Relaxed point defects in ScIH2 (Pcca)

Each is one defect in a periodic cell, named by the atoms that it adds and removes. Nearby atoms may have rearranged, and its site needn't be the most stable one. Unless it was free, the lattice is the bulk crystal's, which may come from another functional.

One Sc vacancy (H32I16Sc15), relaxed in r2SCAN:
63
Lattice="-11.5664 0 0 -5.7832 -8.078 6.7479 11.5664 16.156 0" pbc="T T T"
H -5.254 -0.727 0.748
H -11.363 -0.461 0.666
Sc -1.505 0.456 0.737
H -9.185 0.361 0.836
H -3.449 0.356 0.831
H 0.357 7.339 0.768
H -5.452 7.471 0.813
Sc -1.608 8.091 0.775
H -3.532 8.311 0.828
Sc -7.326 -0.071 0.897
H 2.231 8.332 0.86
Sc 4.173 8.251 0.864
I 0.292 2.539 1.219
I -5.548 2.291 1.326
I 0.167 10.362 1.284
I 6.095 10.454 1.303
I -2.687 5.666 2.023
I 3.174 5.737 2.022
I -8.272 -2.49 2.102
I -2.227 -2.148 2.054
H -6.231 -0.462 2.495
Sc -4.352 -0.121 2.505
H -0.653 7.749 2.491
Sc 1.289 7.905 2.519
H 5.157 7.868 2.52
Sc -4.464 7.955 2.528
H -2.527 8.676 2.54
H -7.968 0.636 2.583
H -2.322 0.755 2.643
H 3.208 8.786 2.592
H -9.486 0.083 3.678
H -9.539 -0.669 3.859
Sc -7.3 -0.319 4.1
H -5.419 0.61 4.121
H 0.349 8.741 4.127
H 6.166 8.788 4.114
H -3.469 -0.224 4.225
H -3.525 7.832 4.235
H 2.267 7.839 4.219
Sc -1.583 7.948 4.211
Sc 4.212 8.036 4.204
Sc -1.545 -0.199 4.314
H 0.183 0.73 4.302
I -5.322 -2.432 4.699
I 0.286 5.734 4.715
I -5.559 5.812 4.77
I -11.346 -2.437 5.073
I -14.147 -5.65 5.179
I -8.409 2.218 5.247
I -8.476 -5.617 5.319
I -2.642 2.339 5.468
H -8.408 -0.778 5.844
H -6.425 0.116 5.843
H 5.186 8.582 5.773
Sc -10.333 0.134 5.889
Sc -4.483 0.113 5.883
H -2.544 7.41 5.926
H -0.63 8.334 5.896
Sc 1.323 8.274 5.901
H -2.544 -0.665 5.992
H -0.665 0.248 5.974
H 3.299 7.56 5.953
Sc -4.438 8.342 5.979
